Relaxed surfaces of Gd2ZrMgO6 (R3)

Miller indices refer to the conventional cell with roughly a = 5.6 Å, c = 14.1 Å. A slab's termination, or an adsorbate's site, needn't be the most stable one. Unless it was free, the lattice is the bulk crystal's, which may come from another functional.

A (11-20) slab (8 Gd, 4 Mg, 24 O and 4 Zr atoms), relaxed in r2SCAN with the first 16 atoms held:
40
Lattice="5.7634 0 0 0.3113 8.0339 0 0 0 26.1473" pbc="T T F"
O 5.729 5.987 11.06
Gd 3.258 2.211 11.685
Mg 5.901 4.005 11.685
Gd 3.433 6.241 11.685
Zr 6.051 8.018 11.685
O 5.586 1.931 12.291
O 3.995 4.276 12.715
O 1.858 7.424 12.852
O 4.769 7.4 13.296
O 1.125 4.278 13.501
O 2.691 1.97 13.863
Gd 0.396 2.224 14.488
Zr 3.014 4.001 14.488
Gd 0.532 6.228 14.488
Mg 3.175 8.021 14.488
O 2.86 5.948 15.094
O 4.903 0.071 8.041
O 0.9 4.28 8.078
O 2.446 1.965 8.326
Gd 0.175 1.947 8.7
Mg 3.076 0.132 8.928
Zr 2.708 3.908 8.938
Gd 0.467 6.337 8.89
O 2.933 6.034 9.211
O 4.501 3.281 9.935
O 1.07 0.24 9.978
O 1.793 3.58 10.649
O 3.856 0.246 10.764
O 1.045 0.253 15.436
O 4.629 3.454 15.563
O 1.705 3.342 16.118
O 4.05 0.246 16.239
O 5.872 6.062 16.928
Zr 0.255 0.117 17.245
Mg 5.716 3.941 17.215
Gd 3.485 6.242 17.239
Gd 3.266 2.174 17.367
O 5.513 1.952 17.826
O 3.852 4.253 18.047
O 2.349 8.015 18.134

A (10-10) slab (14 Gd, 7 Mg, 42 O and 7 Zr atoms), relaxed in r2SCAN with the first 30 atoms held:
70
Lattice="5.6056 0 0 0 14.3068 0 0 0 25.6618" pbc="T T F"
O 1.816 3.333 10.926
O 3.833 10.476 10.93
Mg 0 2.362 11.254
O 3.409 5.707 11.333
Gd 0 6.345 11.254
Zr 0 9.509 11.254
Gd 0 13.475 11.254
O 2.178 12.871 11.373
O 3.97 0.938 11.499
O 1.611 8.102 11.463
O 1.03 0.938 12.548
O 4.619 8.102 12.545
Gd 2.803 3.937 12.872
Mg 2.803 7.131 12.872
Gd 2.803 11.114 12.872
Zr 2.803 14.278 12.872
O 4.981 3.333 12.991
O 0.606 10.476 12.951
O 1.167 5.707 13.117
O 4.414 12.871 13.081
O 3.833 5.707 14.167
O 1.816 12.871 14.163
Gd 0 1.576 14.491
Zr 0 4.74 14.491
Gd 0 8.706 14.491
Mg 0 11.9 14.491
O 3.409 0.938 14.57
O 2.178 8.102 14.609
O 1.611 3.333 14.7
O 3.97 10.476 14.735
O 0.57 12.591 7.155
O 4.522 1.581 7.571
O 1.096 8.537 7.705
Gd 0.09 10.503 7.8
Gd 5.496 3.585 8.024
Zr 5.403 14.141 8.019
O 4.261 5.504 8.214
O 2.049 3.294 8.267
Mg 5.589 7.054 8.277
O 3.583 10.473 8.252
O 1.201 5.907 9.297
O 4.129 13.39 9.3
Gd 2.683 8.768 9.381
O 0.892 0.565 9.522
Gd 2.931 1.562 9.522
Zr 2.827 4.789 9.548
Mg 2.911 11.793 9.694
O 4.823 8.052 9.795
O 1.101 10.61 9.825
O 4.485 3.276 9.891
O 4.51 3.342 15.843
O 0.973 10.553 15.777
Mg 2.826 2.152 15.979
O 4.99 12.973 16.12
Gd 2.823 6.469 16.198
Zr 2.75 9.62 16.23
O 1.195 0.977 16.268
O 0.719 5.553 16.329
Gd 2.785 13.344 16.256
O 4.388 8.236 16.369
O 3.729 0.851 17.332
O 1.675 8.133 17.303
Mg 5.583 7.172 17.446
O 3.262 11.173 17.438
Gd 5.485 11.429 17.527
Zr 0.029 0.57 17.846
Gd 5.285 4.037 17.751
O 4.149 5.859 17.961
O 0.864 13.149 18.4
O 0.356 2.266 18.77

A (11-20) slab (12 Gd, 6 Mg, 36 O and 6 Zr atoms), relaxed in r2SCAN with the first 22 atoms held:
60
Lattice="5.7634 0 0 0.3113 8.0339 0 0 0 31.7529" pbc="T T F"
O 1.858 7.424 12.852
O 4.769 7.4 13.296
O 1.125 4.278 13.501
O 2.691 1.97 13.863
Gd 0.396 2.224 14.488
Zr 3.014 4.001 14.488
Gd 0.532 6.228 14.488
Mg 3.175 8.021 14.488
O 2.86 5.948 15.094
O 0.958 0.259 15.518
O 4.584 3.407 15.654
O 1.732 3.384 16.098
O 3.851 0.261 16.304
O 5.729 5.987 16.666
Gd 3.258 2.211 17.29
Mg 5.901 4.005 17.29
Gd 3.433 6.241 17.29
Zr 6.051 8.018 17.29
O 5.586 1.931 17.896
O 3.995 4.276 18.321
O 1.858 7.424 18.457
O 4.769 7.4 18.901
O 4.863 0.119 8.026
O 0.863 4.307 8.067
O 2.401 1.993 8.327
Gd 0.133 1.968 8.712
Mg 3.045 0.174 8.925
Zr 2.666 3.935 8.916
Gd 0.434 6.383 8.863
O 2.907 6.071 9.172
O 4.464 3.312 9.921
O 1.044 0.253 9.983
O 1.782 3.657 10.652
O 3.838 0.29 10.761
O 5.656 6.011 10.986
Gd 3.37 6.244 11.564
Zr 5.728 0.015 11.721
Gd 3.24 2.254 11.682
Mg 5.843 4.045 11.67
O 5.586 1.981 12.273
O 3.996 4.318 12.687
O 1.099 4.335 19.126
O 2.694 1.986 19.451
Mg 2.936 0.03 20.104
Gd 0.374 2.231 20.071
Zr 2.992 4 20.107
Gd 0.535 6.28 20.15
O 2.885 5.973 20.738
O 1.083 0.293 21.058
O 4.613 3.438 21.182
O 1.694 3.344 21.721
O 4.103 0.287 21.826
O 5.898 6.101 22.567
Mg 5.726 3.954 22.823
Zr 0.291 0.165 22.87
Gd 3.517 6.28 22.861
Gd 3.284 2.199 22.98
O 5.521 1.978 23.477
O 3.86 4.286 23.649
O 2.085 0.047 23.743
